Relaxed surfaces of Au3Ge5P6 (I-43m)

Miller indices refer to the conventional cell with roughly a = 10.3 Å. A slab's termination, or an adsorbate's site, needn't be the most stable one. Unless it was free, the lattice is the bulk crystal's, which may come from another functional.

A (211) slab (18 Au, 30 Ge and 36 P atoms), relaxed in r2SCAN+rVV10 with the first 31 atoms held:
84
Lattice="8.884 0 0 0 14.5076 0 0 0 26.296" pbc="T T F"
P 3.801 1.853 10.81
P 3.801 12.654 10.81
Au 4.146 7.254 11.298
Ge 4.206 4.204 11.383
Ge 4.206 10.303 11.383
P 6.596 7.254 11.552
P 6.531 3.525 11.775
P 6.531 10.983 11.775
Au 4.738 0 12.134
P 0.84 5.582 12.727
P 0.84 8.925 12.727
P 0.673 1.671 12.845
Ge 7.403 5.44 12.763
Ge 7.403 9.067 12.763
P 0.673 12.836 12.845
Au 7.108 1.451 12.972
Au 7.108 13.056 12.972
P 3.801 3.525 13.705
P 3.569 7.254 13.692
P 3.801 10.983 13.705
Ge 2.188 0 13.81
Ge 1.481 3.627 13.81
Ge 1.481 10.881 13.81
Ge 1.245 7.254 14.477
Au 4.738 1.451 14.648
Au 4.738 13.056 14.648
Ge 4.442 5.44 14.857
Ge 4.442 9.067 14.857
P 6.763 5.4 14.998
P 6.763 9.107 14.998
Au 7.108 0 15.486
P 3.983 0 7.093
P 3.682 3.697 7.415
P 3.682 10.811 7.415
Ge 1.589 2.634 7.45
Ge 1.589 11.873 7.45
Au 1.721 0 7.714
P 6.494 5.4 8.222
P 6.494 9.108 8.222
P 6.828 1.678 8.51
Ge 4.507 1.81 8.494
Ge 4.507 12.698 8.494
P 6.828 12.83 8.51
Au 0.905 7.254 8.904
Au 4.209 5.489 9.004
Au 4.209 9.019 9.004
Ge 7.411 7.254 9.262
P 0.806 3.738 9.466
P 0.806 10.77 9.466
Ge 7.326 3.679 9.56
Ge 7.326 10.828 9.56
P 0.495 0 9.692
Ge 7.044 0 10.254
Au 2.034 5.514 10.626
Au 2.034 8.994 10.626
Ge 1.481 1.859 10.693
Ge 1.481 12.649 10.693
P 0.667 0 15.649
Ge 7.147 3.042 15.653
Ge 7.147 11.466 15.653
P 0.599 3.651 16.005
Au 8.081 7.254 15.958
P 0.599 10.856 16.005
Au 1.451 5.808 16.78
Au 1.451 8.699 16.78
P 3.802 1.737 16.897
P 3.802 12.77 16.897
Ge 1.48 1.704 16.967
Ge 1.48 12.803 16.967
P 3.793 5.486 17.112
P 3.793 9.021 17.112
P 6.503 0 17.865
P 6.697 3.573 17.958
P 6.697 10.934 17.958
Au 7.166 5.888 18.168
Au 7.166 8.62 18.168
Ge 4.334 3.516 18.399
Ge 4.925 7.254 18.385
Ge 4.334 10.992 18.399
Ge 4.188 0 18.549
P 0.843 1.125 19.158
Ge 7.363 1.683 19.226
Ge 7.363 12.824 19.226
P 0.843 13.383 19.158

A (110) slab (24 Au, 40 Ge and 48 P atoms), relaxed in r2SCAN+rVV10:
112
Lattice="10.2584 0 0 0 14.5076 0 0 0 28.7276" pbc="T T F"
P 8.047 7.699 7.141
P 2.918 14.062 7.141
Ge 8.154 3.59 7.25
Ge 3.024 3.664 7.25
P 3.446 1.403 8.212
P 8.576 5.851 8.212
Ge 1.409 8.099 8.433
Ge 5.079 9.051 8.4
Ge 10.208 12.71 8.4
Ge 6.539 13.662 8.433
Ge 10.179 2.278 8.586
Ge 5.05 4.976 8.586
P 1.501 0.292 8.674
P 6.63 6.962 8.674
P 1.071 10.528 8.742
P 6.2 11.233 8.742
Au 9.306 9.039 8.876
Au 4.177 12.722 8.876
P 6.662 3.331 9.122
P 1.533 3.923 9.122
Au 5.337 1.32 9.613
Au 0.208 5.934 9.613
Ge 7.84 10.546 10.319
Ge 2.711 11.216 10.319
P 3.833 9.09 10.472
P 8.962 12.672 10.472
P 9.055 1.867 10.679
P 3.926 5.387 10.679
Au 2.287 7.305 10.796
Au 7.416 14.457 10.796
Ge 3.041 3.174 10.858
Ge 8.17 4.08 10.858
Au 3.292 0.232 11.073
Au 8.421 7.022 11.073
Au 0.278 8.627 12.296
P 1.38 10.768 12.263
P 6.51 10.993 12.263
Au 5.408 13.135 12.296
Ge 5.196 9.078 12.364
Ge 0.067 12.684 12.364
Au 5.508 1.404 12.523
Ge 0.136 1.85 12.55
Ge 5.265 5.403 12.55
Au 0.379 5.849 12.523
P 6.602 3.523 12.575
P 1.472 3.73 12.575
P 6.664 7.267 12.588
P 1.535 14.494 12.588
Ge 7.448 0.088 13.831
Ge 2.319 7.166 13.831
P 9.101 8.975 14.226
Ge 2.692 10.852 14.203
Ge 7.821 10.91 14.203
P 3.972 12.786 14.226
P 3.949 8.916 14.322
P 9.079 12.845 14.322
P 3.949 1.662 14.406
P 9.079 5.591 14.406
P 9.101 1.721 14.502
Ge 2.692 3.598 14.525
Ge 7.821 3.656 14.525
P 3.972 5.532 14.502
Ge 7.448 7.342 14.897
Ge 2.319 14.419 14.897
P 6.664 0.013 16.14
P 1.535 7.24 16.14
Au 5.508 8.658 16.204
Ge 0.136 9.104 16.178
P 6.602 10.777 16.153
P 1.472 10.984 16.153
Ge 5.265 12.657 16.178
Au 0.379 13.103 16.204
Au 0.278 1.373 16.431
Ge 5.196 1.824 16.364
Ge 0.067 5.43 16.364
Au 5.408 5.881 16.431
P 1.38 3.514 16.464
P 6.51 3.739 16.464
Au 3.292 7.486 17.655
Au 8.421 14.275 17.655
Au 2.287 0.051 17.932
Au 7.416 7.203 17.932
Ge 3.041 10.428 17.87
Ge 8.17 11.334 17.87
P 9.055 9.121 18.049
P 3.926 12.64 18.049
P 3.833 1.836 18.256
P 8.962 5.418 18.256
Ge 7.84 3.292 18.409
Ge 2.711 3.962 18.409
Au 5.337 8.574 19.114
Au 0.208 13.187 19.114
P 6.662 10.585 19.605
P 1.533 11.176 19.605
Au 9.306 1.785 19.852
Au 4.177 5.468 19.852
P 1.071 3.274 19.986
P 6.2 3.98 19.986
P 1.501 7.546 20.054
Ge 10.179 9.532 20.141
Ge 5.05 12.23 20.141
P 6.63 14.216 20.054
Ge 1.409 0.846 20.295
Ge 5.079 1.797 20.328
Ge 10.208 5.456 20.328
Ge 6.539 6.408 20.295
P 3.446 8.657 20.515
P 8.576 13.105 20.515
Ge 8.154 10.844 21.477
Ge 3.024 10.918 21.477
P 8.047 0.446 21.586
P 2.918 6.808 21.586

A (211) slab (18 Au, 30 Ge and 36 P atoms), relaxed in r2SCAN+rVV10 with the first 33 atoms held:
84
Lattice="8.884 0 0 0 14.5076 0 0 0 27.6198" pbc="T T F"
Ge 4.206 4.204 11.383
Ge 4.206 10.303 11.383
P 6.596 7.254 11.552
P 6.531 3.525 11.775
P 6.531 10.983 11.775
Au 4.738 0 12.134
P 0.84 5.582 12.727
P 0.84 8.925 12.727
P 0.673 1.671 12.845
Ge 7.403 5.44 12.763
Ge 7.403 9.067 12.763
P 0.673 12.836 12.845
Au 7.108 1.451 12.972
Au 7.108 13.056 12.972
P 3.801 3.525 13.705
P 3.569 7.254 13.692
P 3.801 10.983 13.705
Ge 2.188 0 13.81
Ge 1.481 3.627 13.81
Ge 1.481 10.881 13.81
Ge 1.245 7.254 14.477
Au 4.738 1.451 14.648
Au 4.738 13.056 14.648
Ge 4.442 5.44 14.857
Ge 4.442 9.067 14.857
P 6.763 5.4 14.998
P 6.763 9.107 14.998
Au 7.108 0 15.486
Ge 7.168 3.049 15.571
Ge 7.168 11.458 15.571
P 0.673 0 15.74
P 0.608 3.729 15.963
P 0.608 10.778 15.963
P 4.04 0 7.049
P 3.773 3.754 7.436
P 3.773 10.754 7.436
Ge 1.677 2.686 7.511
Ge 1.677 11.822 7.511
Au 1.798 0 7.731
P 6.592 5.502 8.338
P 6.592 9.006 8.338
Ge 4.585 1.816 8.442
Ge 4.585 12.692 8.442
P 6.902 1.694 8.504
P 6.902 12.813 8.504
Au 4.243 5.543 9.025
Au 4.243 8.965 9.025
Ge 7.793 7.254 9.438
P 0.86 3.805 9.517
P 0.86 10.703 9.517
Ge 7.371 3.699 9.571
Ge 7.371 10.808 9.571
P 0.538 0 9.686
Ge 7.085 0 10.235
Au 1.877 5.811 10.451
Au 1.877 8.696 10.451
P 3.849 1.843 10.736
Ge 1.527 1.871 10.694
Ge 1.527 12.636 10.694
P 3.849 12.665 10.736
Au 4.19 7.254 11.244
Au 8.064 7.254 15.957
Au 1.434 5.84 16.816
Au 1.434 8.668 16.816
P 3.835 1.738 16.902
P 3.835 12.77 16.902
Ge 1.504 1.829 16.979
Ge 1.504 12.678 16.979
P 3.776 5.496 17.112
P 3.776 9.011 17.112
P 6.613 3.637 17.903
P 6.613 10.871 17.903
P 6.675 0 17.954
Au 7.186 5.906 18.196
Au 7.186 8.602 18.196
Ge 4.287 3.533 18.41
Ge 4.905 7.254 18.396
Ge 4.287 10.975 18.41
Ge 4.198 0 18.579
Ge 7.653 1.864 18.926
Ge 7.653 12.644 18.926
P 1.019 2.265 19.245
P 1.019 12.242 19.245
Au 1.459 0 19.58

A (111) slab (24 Au, 40 Ge and 48 P atoms), relaxed in r2SCAN+rVV10 with the first 56 atoms held:
112
Lattice="14.5076 0 0 7.2538 12.5639 0 0 0 24.6839" pbc="T T F"
P 5.582 3.223 10.137
P 8.925 3.223 10.137
P 7.254 6.118 10.137
P 10.983 6.341 10.071
P 18.032 6.341 10.071
P 14.508 12.446 10.071
P 12.836 3.105 10.303
P 16.179 3.105 10.303
P 9.107 9.564 10.303
P 19.908 9.564 10.303
P 10.778 12.459 10.303
P 18.237 12.459 10.303
Au 13.056 7.538 10.649
Au 15.959 7.538 10.649
Au 14.508 10.052 10.649
Ge 14.508 4.855 10.708
Ge 11.458 10.137 10.708
Ge 17.557 10.137 10.708
Ge 5.44 1.047 10.944
Ge 9.067 1.047 10.944
Ge 3.627 4.188 10.944
Ge 10.881 4.188 10.944
Ge 5.44 7.329 10.944
Ge 9.067 7.329 10.944
Au 1.451 0.838 11.24
Au 13.056 0.838 11.24
Au 7.254 10.888 11.24
Ge 7.254 4.188 11.651
P 14.508 4.07 13.033
P 10.778 10.529 13.033
P 18.237 10.529 13.033
P 12.836 7.411 13.098
P 16.179 7.411 13.098
P 14.508 10.306 13.098
P 5.4 1.188 13.265
P 9.107 1.188 13.265
P 3.729 4.083 13.265
P 10.778 4.083 13.265
P 5.582 7.293 13.265
P 8.925 7.293 13.265
Au 14.508 1.676 13.61
Au 8.705 11.726 13.61
Au 20.31 11.726 13.61
Ge 3.049 1.761 13.67
Ge 11.458 1.761 13.67
Ge 7.254 9.043 13.67
Ge 12.694 5.235 13.905
Ge 16.321 5.235 13.905
Ge 10.881 8.376 13.905
Ge 18.134 8.376 13.905
Ge 12.694 11.517 13.905
Ge 16.321 11.517 13.905
Au 7.254 2.512 14.201
Au 5.802 5.026 14.201
Au 8.705 5.026 14.201
Ge 14.508 8.376 14.613
P 14.508 1.981 7.133
P 3.807 2.198 7.131
P 10.7 2.198 7.131
P 12.804 5.369 7.086
P 16.211 5.369 7.086
P 7.254 8.168 7.131
P 11.051 8.404 7.086
P 17.964 8.404 7.086
P 12.755 11.355 7.086
P 16.26 11.355 7.086
P 8.97 11.573 7.133
P 20.046 11.573 7.133
Ge 7.254 0.316 7.696
Au 5.822 3.362 7.749
Au 8.685 3.362 7.749
Au 7.254 5.841 7.749
Ge 3.9 6.124 7.696
Ge 10.607 6.124 7.696
Ge 12.669 3.193 7.942
Ge 16.346 3.193 7.942
Ge 9.1 9.375 7.942
Ge 19.915 9.375 7.942
Ge 10.938 12.559 7.942
Ge 18.077 12.559 7.942
Au 14.508 6.567 8.405
Au 12.941 9.28 8.405
Au 16.074 9.28 8.405
Ge 0 0 8.461
P 3.64 2.102 16.032
P 10.867 2.102 16.032
P 14.508 2.059 16.027
P 7.254 8.361 16.032
P 9.037 11.534 16.027
P 19.978 11.534 16.027
P 12.449 5.244 16.235
P 16.566 5.244 16.235
P 10.766 8.159 16.235
P 18.249 8.159 16.235
P 12.825 11.725 16.235
P 16.191 11.725 16.235
Au 5.736 3.312 16.429
Au 8.772 3.312 16.429
Au 7.254 5.941 16.429
Ge 7.254 0.958 16.474
Ge 4.456 5.803 16.474
Ge 10.051 5.803 16.474
Au 14.508 6.351 16.494
Au 12.754 9.388 16.494
Au 16.261 9.388 16.494
Ge 3.558 0.044 17.178
Ge 10.95 0.044 17.178
Ge 1.817 3.059 17.178
Ge 12.691 3.059 17.178
Ge 5.513 9.461 17.178
Ge 8.995 9.461 17.178
Ge 0 0 17.384

A (100) slab (12 Au, 20 Ge and 24 P atoms), relaxed in r2SCAN+rVV10 with the first 20 atoms held:
56
Lattice="10.2584 0 0 0 10.2584 0 0 0 25.5022" pbc="T T F"
P 3.819 1.455 11.497
P 1.455 3.819 11.497
P 8.803 6.44 11.497
P 6.44 8.803 11.497
P 8.948 1.311 11.642
P 1.311 8.948 11.642
Au 5.129 5.129 12.239
Ge 7.286 2.973 12.343
Ge 2.973 7.286 12.343
Ge 5.129 0 12.751
Ge 0 5.129 12.751
Ge 2.156 2.156 13.159
Ge 8.102 8.102 13.159
Au 0 0 13.263
P 3.819 3.819 13.861
P 6.44 6.44 13.861
P 6.584 1.311 14.005
P 8.948 3.674 14.005
P 1.311 6.584 14.005
P 3.674 8.948 14.005
Ge 5.129 0 7.413
Ge 0 5.129 7.413
Ge 8.369 1.889 7.504
Ge 1.889 8.369 7.504
Au 0 0 8.003
P 1.592 1.592 8.668
P 8.666 8.666 8.668
P 6.388 1.408 8.85
P 8.85 3.871 8.85
P 1.408 6.388 8.85
P 3.871 8.85 8.85
Ge 2.568 0.045 10.146
Ge 0.045 2.568 10.146
Ge 10.213 7.69 10.146
Ge 7.69 10.213 10.146
Au 5.304 3.027 10.381
Au 7.231 4.955 10.381
Au 3.027 5.304 10.381
Au 4.955 7.231 10.381
Au 2.123 0.212 15.112
Au 0.212 2.123 15.112
Au 10.046 8.135 15.112
Au 8.135 10.046 15.112
Ge 5.168 2.545 15.367
Ge 7.714 5.09 15.367
Ge 2.545 5.168 15.367
Ge 5.09 7.714 15.367
P 3.798 1.136 16.662
P 1.136 3.798 16.662
P 9.122 6.461 16.662
P 6.461 9.122 16.662
P 6.743 3.515 16.816
P 3.515 6.743 16.816
Ge 3.249 3.249 17.479
Au 5.129 5.129 17.463
Ge 7.009 7.009 17.479

A (110) slab (24 Au, 40 Ge and 48 P atoms), relaxed in r2SCAN+rVV10:
112
Lattice="10.2584 0 0 0 14.5076 0 0 0 28.7276" pbc="T T F"
P 3.867 5.52 6.966
P 3.867 8.988 6.966
Ge 3.245 3.227 7.439
Ge 3.245 11.28 7.439
Au 2.33 7.254 7.616
Au 8.489 7.254 7.948
Ge 9.977 1.764 8.481
P 6.706 3.677 8.479
P 6.706 10.831 8.479
Ge 9.977 12.743 8.481
P 1.289 0 8.82
P 1.261 3.649 8.793
Au 0.405 5.866 8.805
Au 0.405 8.641 8.805
P 1.261 10.859 8.793
Ge 5.157 5.381 8.862
Ge 5.157 9.126 8.862
Au 5.083 2.071 9.022
Au 5.083 12.437 9.022
P 6.493 7.254 9.068
Ge 7.212 0 10.133
Ge 2.329 7.254 10.4
Ge 7.652 3.587 10.611
P 8.988 5.512 10.642
P 8.988 8.996 10.642
Ge 7.652 10.92 10.611
P 8.942 1.668 10.656
P 8.942 12.839 10.656
P 3.589 1.616 10.753
Ge 2.488 3.667 10.753
Ge 2.488 10.84 10.753
P 3.589 12.892 10.753
P 3.912 5.503 10.894
P 3.912 9.005 10.894
Ge 1.806 0 11.12
Ge 7.434 7.254 11.282
P 6.529 0 12.452
Ge 5.047 1.776 12.563
P 6.397 3.68 12.621
Ge 10.226 5.429 12.587
P 1.425 7.254 12.642
Ge 10.226 9.078 12.587
P 6.397 10.827 12.621
Ge 5.047 12.732 12.563
Au 0.049 1.4 12.721
P 1.256 3.524 12.714
P 1.256 10.983 12.714
Au 0.049 13.108 12.721
Au 4.871 5.579 13.16
Au 4.871 8.929 13.16
Au 7.012 7.254 13.893
Au 8.174 0 14.228
Ge 8.041 3.104 14.341
P 8.724 5.449 14.339
P 8.724 9.059 14.339
Ge 8.041 11.403 14.341
P 3.595 1.805 14.388
Ge 2.912 4.149 14.387
Ge 2.912 10.358 14.387
P 3.595 12.703 14.388
Au 3.045 7.254 14.499
Au 1.883 0 14.834
Au 10.001 1.675 15.567
Au 10.001 12.833 15.567
P 6.385 3.73 16.014
Au 5.178 5.854 16.006
Au 5.178 8.653 16.006
P 6.385 10.778 16.014
P 6.554 0 16.086
Ge 5.097 1.824 16.14
P 1.268 3.574 16.106
P 1.268 10.934 16.106
Ge 5.097 12.683 16.14
Ge 10.176 5.478 16.164
Ge 10.176 9.03 16.164
P 1.4 7.254 16.276
Ge 2.305 0 17.445
Ge 6.935 7.254 17.608
P 9.042 1.751 17.834
P 9.042 12.756 17.834
Ge 7.617 3.587 17.975
P 8.718 5.638 17.974
P 8.718 8.87 17.974
Ge 7.617 10.921 17.975
P 3.859 1.742 18.086
Ge 2.523 3.666 18.117
P 3.813 5.585 18.071
P 3.813 8.922 18.071
Ge 2.523 10.841 18.117
P 3.859 12.765 18.086
Ge 7.458 0 18.327
Ge 2.083 7.254 18.594
P 1.364 0 19.66
Au 10.212 5.183 19.705
Au 10.212 9.324 19.705
Au 5.534 1.388 19.922
Ge 0.027 1.872 19.866
P 6.39 3.605 19.935
P 6.418 7.254 19.908
P 6.39 10.903 19.935
Ge 0.027 12.635 19.866
Au 5.534 13.12 19.922
P 1.577 3.577 20.249
Ge 4.848 5.49 20.246
Ge 4.848 9.018 20.246
P 1.577 10.93 20.249
Au 3.36 0 20.78
Au 7.459 0 21.111
Ge 8.374 4.027 21.289
Ge 8.374 10.481 21.289
P 8.996 1.734 21.761
P 8.996 12.774 21.761
